Relaxed structures from a DFT study of CO2 adsorbed on Si-terminated PtSi(011) (axes b < a < c)

They can include metastable forms and reference structures, such as a clean host or a free molecule. Learned potentials proposed many of the starting structures, and made any amorphous part.

A slab (CO2Pt48Si48), relaxed in rev-vdW-DF2 with the first 48 atoms held:
99
Lattice="13.2958 0 0 -5.9615 11.8844 0 0 0 25" pbc="T T F"
Si 6.135 1.099 6
Si 12.101 1.52 6
Si 1.321 4.07 6
Si 7.286 4.491 6
Si -3.494 7.041 6
Si 2.472 7.462 6
Si 4.988 10.012 6
Si -2.342 10.433 6
Pt 3.877 0.831 6.859
Pt 8.06 2.352 6.859
Pt -0.938 3.802 6.859
Pt 3.245 5.323 6.859
Pt 7.544 6.773 6.859
Pt -1.569 8.294 6.859
Pt 2.729 9.744 6.859
Pt 6.912 11.265 6.859
Pt 10.164 0.376 7.21
Pt 1.167 1.826 7.21
Pt 5.35 3.347 7.21
Pt 9.648 4.797 7.21
Pt 0.535 6.318 7.21
Pt 4.834 7.768 7.21
Pt -4.279 9.289 7.21
Pt 0.019 10.739 7.21
Si 7.906 0.108 8.069
Si 10.422 2.658 8.069
Si 3.091 3.079 8.069
Si 5.607 5.629 8.069
Si -1.723 6.051 8.069
Si 0.793 8.601 8.069
Si 6.758 9.022 8.069
Si -4.021 11.572 8.069
Si 4.608 0.151 9.099
Si 7.124 2.701 9.099
Si -0.206 3.122 9.099
Si 2.31 5.672 9.099
Si 8.275 6.093 9.099
Si -2.505 8.643 9.099
Si 3.461 9.065 9.099
Si 5.977 11.615 9.099
Pt 0.567 0.984 9.958
Pt 4.866 2.433 9.958
Pt 9.049 3.955 9.958
Pt 0.051 5.405 9.958
Pt 4.234 6.926 9.958
Pt 8.533 8.376 9.958
Pt -0.58 9.897 9.958
Pt 3.719 11.347 9.958
Pt 5.797 9.422 10.23
Pt 6.952 0.475 10.266
Pt 11.173 1.966 10.267
Pt 2.144 3.446 10.276
Pt 6.345 4.916 10.254
Pt -2.669 6.409 10.259
Pt 1.541 7.904 10.261
Pt -3.273 10.868 10.297
Si 6.531 7.245 10.978
Si 2.844 1.298 11.132
Si 8.944 1.631 11.125
Si -1.954 4.265 11.112
Si -0.69 7.583 11.13
Si 1.685 10.213 11.115
Si 7.8 10.555 11.14
Si 4.121 4.604 11.172
Si -0.413 1.221 12.292
Si 5.506 1.649 12.305
Si 8.048 4.13 12.263
Si 0.754 4.622 12.306
Si 3.186 7.153 12.298
Si 9.215 7.575 12.279
Si -1.648 10.135 12.316
Si 4.372 10.576 12.271
Pt 5.194 8.357 12.845
Pt 10.03 5.372 13.013
Pt 7.261 6.317 12.999
Pt 0.367 11.341 13.032
Pt 10.55 0.974 13.052
Pt 1.56 2.455 13.067
Pt 5.699 3.939 13.114
Pt 0.891 6.923 13.072
Pt 3.537 0.402 13.223
Pt 7.828 1.882 13.209
Pt -1.223 3.388 13.193
Pt -1.803 7.841 13.217
Pt 2.412 9.347 13.192
Pt -3.979 9.802 13.226
Pt 6.699 10.816 13.226
Pt 3.071 4.929 13.321
Si 5.108 6.234 14.143
Si 7.266 8.548 14.118
Si 1.267 0.186 14.186
Si 3.814 2.709 14.181
Si 9.786 3.124 14.153
Si -1.02 5.671 14.159
Si 0.13 9.105 14.162
Si 2.659 11.623 14.162
O 6.836 7.971 15.661
C 5.779 7.035 15.852
O 5.415 6.779 16.962

A slab (CO2Pt48Si48), relaxed in rev-vdW-DF2 with the first 48 atoms held:
99
Lattice="13.2958 0 0 -5.9615 11.8844 0 0 0 25" pbc="T T F"
Si 6.135 1.099 6
Si 12.101 1.52 6
Si 1.321 4.07 6
Si 7.286 4.491 6
Si -3.494 7.041 6
Si 2.472 7.462 6
Si 4.988 10.012 6
Si -2.342 10.433 6
Pt 3.877 0.831 6.859
Pt 8.06 2.352 6.859
Pt -0.938 3.802 6.859
Pt 3.245 5.323 6.859
Pt 7.544 6.773 6.859
Pt -1.569 8.294 6.859
Pt 2.729 9.744 6.859
Pt 6.912 11.265 6.859
Pt 10.164 0.376 7.21
Pt 1.167 1.826 7.21
Pt 5.35 3.347 7.21
Pt 9.648 4.797 7.21
Pt 0.535 6.318 7.21
Pt 4.834 7.768 7.21
Pt -4.279 9.289 7.21
Pt 0.019 10.739 7.21
Si 7.906 0.108 8.069
Si 10.422 2.658 8.069
Si 3.091 3.079 8.069
Si 5.607 5.629 8.069
Si -1.723 6.051 8.069
Si 0.793 8.601 8.069
Si 6.758 9.022 8.069
Si -4.021 11.572 8.069
Si 4.608 0.151 9.099
Si 7.124 2.701 9.099
Si -0.206 3.122 9.099
Si 2.31 5.672 9.099
Si 8.275 6.093 9.099
Si -2.505 8.643 9.099
Si 3.461 9.065 9.099
Si 5.977 11.615 9.099
Pt 0.567 0.984 9.958
Pt 4.866 2.433 9.958
Pt 9.049 3.955 9.958
Pt 0.051 5.405 9.958
Pt 4.234 6.926 9.958
Pt 8.533 8.376 9.958
Pt -0.58 9.897 9.958
Pt 3.719 11.347 9.958
Pt 6.939 0.509 10.223
Pt 11.169 1.957 10.299
Pt 2.139 3.445 10.268
Pt 6.359 4.935 10.264
Pt -2.672 6.418 10.276
Pt 1.529 7.89 10.262
Pt 5.815 9.379 10.26
Pt -3.273 10.874 10.261
Si 1.714 10.223 10.978
Si 2.833 1.298 11.114
Si 8.942 1.64 11.137
Si -1.97 4.272 11.133
Si 4.132 4.601 11.126
Si 6.529 7.234 11.113
Si 7.794 10.552 11.13
Si -0.698 7.575 11.172
Si -0.488 1.216 12.312
Si 5.522 1.661 12.27
Si 8.07 4.188 12.296
Si 0.696 4.613 12.303
Si 3.242 7.093 12.265
Si 9.244 7.589 12.309
Si -1.628 10.129 12.291
Si 4.405 10.546 12.28
Pt 0.385 11.33 12.854
Pt 1.519 2.422 13.034
Pt 5.738 3.942 13.05
Pt 5.221 8.341 13.017
Pt 2.457 9.28 12.988
Pt 10.047 5.424 13.068
Pt 0.884 6.903 13.11
Pt -3.917 9.889 13.076
Pt 3.561 0.431 13.19
Pt 10.478 0.896 13.195
Pt 7.846 1.894 13.226
Pt -1.274 3.368 13.22
Pt 3.016 4.849 13.211
Pt 7.263 6.354 13.193
Pt 6.686 10.808 13.217
Pt -1.727 7.911 13.335
Si 0.312 9.205 14.129
Si 2.474 11.513 14.118
Si 1.282 0.186 14.169
Si 3.811 2.708 14.164
Si 9.754 3.142 14.184
Si -1 5.668 14.176
Si 4.976 6.093 14.157
Si 7.466 8.635 14.16
O 0.774 9.778 15.674
C 1.818 10.716 15.84
O 2.2 10.996 16.94
